Relaxed surfaces of TiOs3Si2 (P-3m1)

Miller indices refer to the conventional cell with roughly a = 4.2 Å, c = 5.2 Å. A slab's termination, or an adsorbate's site, needn't be the most stable one. Unless it was free, the lattice is the bulk crystal's, which may come from another functional.

A (10-12) slab (15 Os, 10 Si and 5 Ti atoms), relaxed in r2SCAN:
30
Lattice="4.208 0 0 0 8.9333 0 0 0 23.218" pbc="T T F"
Ti 2.104 6.046 7.297
Si 2.104 8.92 7.328
Os 0 1.474 7.446
Si 2.104 3.045 7.391
Os 0 4.438 7.468
Os 0 7.627 7.601
Si 0 5.953 9.409
Os 2.104 1.451 9.465
Ti 0 2.996 9.463
Os 2.104 4.535 9.548
Si 0 0.064 9.594
Os 2.104 7.395 9.552
Si 2.104 2.979 11.548
Ti 2.104 0.013 11.609
Os 0 1.54 11.646
Os 0 4.48 11.609
Os 0 7.42 11.572
Si 2.104 5.981 11.67
Si 0 8.896 13.624
Os 2.104 1.565 13.666
Os 2.104 4.425 13.67
Si 0 3.007 13.809
Ti 0 5.964 13.755
Os 2.104 7.509 13.753
Os 0 1.333 15.617
Os 0 4.522 15.75
Si 2.104 5.915 15.827
Os 0 7.486 15.772
Si 2.104 0.04 15.89
Ti 2.104 2.914 15.921

A (11-20) slab (15 Os, 10 Si and 5 Ti atoms), relaxed in r2SCAN:
30
Lattice="5.1654 0 0 0 7.2885 0 0 0 23.1161" pbc="T T F"
Ti 0 0 7.264
Si 3.623 2.3 7.284
Si 1.542 4.989 7.284
Os 1.012 2.512 7.402
Os 4.153 4.777 7.402
Os 2.583 0 7.518
Si 1.667 1.25 9.437
Ti 0 3.644 9.403
Si 3.499 6.038 9.437
Os 4.285 1.211 9.459
Os 0.881 6.077 9.459
Os 2.583 3.644 9.562
Ti 0 0 11.558
Os 2.583 0 11.558
Os 0.903 2.403 11.558
Si 3.524 2.458 11.558
Si 1.641 4.831 11.558
Os 4.262 4.886 11.558
Os 2.583 3.644 13.554
Os 4.285 1.211 13.657
Si 1.667 1.25 13.679
Ti 0 3.644 13.713
Si 3.499 6.038 13.679
Os 0.881 6.077 13.657
Os 2.583 0 15.599
Os 1.012 2.512 15.714
Os 4.153 4.777 15.714
Si 3.623 2.3 15.832
Si 1.542 4.989 15.832
Ti 0 0 15.852

A (0001) slab (18 Os, 12 Si and 6 Ti atoms), relaxed in r2SCAN:
36
Lattice="4.208 0 0 0 7.2885 0 0 0 30.1961" pbc="T T F"
Os 0 0.048 7.65
Si 2.104 1.224 8.263
Si 0 4.91 8.392
Os 0 2.439 9.056
Os 2.104 6.069 9.1
Ti 2.104 3.644 9.732
Ti 0 7.283 10.005
Os 2.104 1.219 10.908
Os 0 4.856 10.921
Si 0 2.455 11.584
Si 2.104 6.054 11.608
Os 2.104 3.632 12.47
Os 0 0.009 12.565
Si 2.104 1.216 13.436
Si 0 4.858 13.429
Os 0 2.434 14.186
Os 2.104 6.069 14.183
Ti 0 0 15.133
Ti 2.104 3.645 15.063
Os 2.104 1.211 16.01
Os 0 4.864 16.013
Si 0 2.428 16.76
Si 2.104 6.075 16.767
Os 2.104 3.635 17.631
Os 0 0.012 17.726
Si 2.104 1.189 18.612
Si 0 4.879 18.588
Os 0 2.425 19.288
Os 2.104 6.077 19.275
Ti 2.104 3.649 20.191
Ti 0 0 20.464
Os 2.104 1.205 21.14
Os 0 4.864 21.096
Si 2.104 6.023 21.804
Si 0 2.421 21.934
Os 2.104 3.597 22.546

A (10-10) slab (12 Os, 8 Si and 4 Ti atoms), relaxed in r2SCAN:
24
Lattice="4.208 0 0 0 5.1654 0 0 0 28.0623" pbc="T T F"
Os 0 0.95 7.491
Si 0 3.537 7.47
Ti 2.104 5.144 8.399
Os 2.104 2.605 8.657
Si 0 1.649 9.796
Os 0 4.274 9.827
Os 2.104 0.919 10.978
Si 2.104 3.525 10.981
Ti 0 0.002 12.215
Os 0 2.583 12.225
Si 2.104 1.673 13.41
Os 2.104 4.245 13.42
Os 0 0.92 14.643
Si 0 3.493 14.652
Os 2.104 2.582 15.837
Ti 2.104 5.163 15.848
Si 0 1.64 17.082
Os 0 4.247 17.084
Os 2.104 0.891 18.235
Si 2.104 3.516 18.266
Os 0 2.56 19.406
Ti 0 0.021 19.664
Si 2.104 1.629 20.592
Os 2.104 4.216 20.571

A (10-13) slab (42 Os, 28 Si and 14 Ti atoms), relaxed in r2SCAN:
84
Lattice="8.4161 0 0 2.104 12.0916 0 0 0 25.5974" pbc="T T F"
Os 8.42 1.383 7.558
Si 2.106 2.718 7.732
Si 6.312 2.716 7.733
Os 4.21 4.064 7.981
Os 8.416 4.09 7.988
Ti 2.069 5.653 8.059
Ti 6.348 5.653 8.062
Os 4.206 7.107 8.627
Os 8.419 7.144 8.642
Si 2.121 8.437 8.582
Si 6.295 8.438 8.586
Os 4.199 9.892 8.94
Os 8.419 9.893 8.971
Si 2.098 11.417 9.076
Si 6.321 11.417 9.219
Os 2.117 0.732 9.394
Os 6.308 0.741 9.397
Ti 4.21 2.148 9.501
Ti 8.42 2.269 9.729
Os 2.112 3.765 10.045
Os 6.307 3.766 10.046
Si 4.21 5.149 10.137
Si 8.416 5.183 10.154
Os 2.107 6.565 10.512
Os 6.31 6.572 10.513
Si 4.208 8.12 10.815
Si 8.415 8.125 10.829
Os 2.103 9.505 10.937
Os 6.311 9.514 10.938
Ti 4.197 11.007 11.183
Ti 8.426 11.027 11.223
Os 4.213 0.406 11.569
Os 8.41 0.408 11.563
Si 2.123 1.821 11.678
Si 6.293 1.825 11.683
Os 4.208 3.292 11.971
Os 8.417 3.321 12.063
Si 2.106 4.781 12.355
Si 6.31 4.777 12.353
Os 4.208 6.21 12.502
Os 8.417 6.211 12.509
Ti 2.104 7.708 12.799
Ti 6.312 7.708 12.799
Os 4.207 9.205 13.088
Os 8.416 9.206 13.096
Si 2.102 10.636 13.243
Si 6.314 10.639 13.244
Os 2.103 0.003 13.534
Os 6.312 0.032 13.626
Si 4.227 1.5 13.914
Si 8.397 1.504 13.919
Os 2.11 2.917 14.035
Os 6.307 2.919 14.029
Ti 4.199 4.389 14.375
Ti 8.427 4.409 14.414
Os 2.105 5.911 14.661
Os 6.313 5.903 14.66
Si 4.209 7.291 14.768
Si 8.416 7.296 14.782
Os 6.314 8.844 15.084
Os 2.101 8.851 15.085
Si 4.208 10.234 15.444
Si 8.415 10.267 15.461
Os 6.317 11.65 15.551
Os 2.096 11.652 15.552
Ti 2.1 1.056 15.869
Ti 6.311 1.177 16.096
Os 4.212 2.583 16.201
Os 8.403 2.592 16.204
Si 6.303 3.999 16.379
Si 2.11 3.999 16.522
Os 4.205 5.524 16.627
Os 8.425 5.524 16.657
Si 2.087 6.979 17.016
Si 6.329 6.978 17.012
Os 4.205 8.273 16.956
Os 8.418 8.309 16.971
Ti 2.139 9.763 17.538
Ti 6.276 9.764 17.535
Os 4.208 11.327 17.61
Os 8.415 11.352 17.616
Si 4.208 0.608 17.864
Si 8.414 0.606 17.866
Os 2.1 1.941 18.04
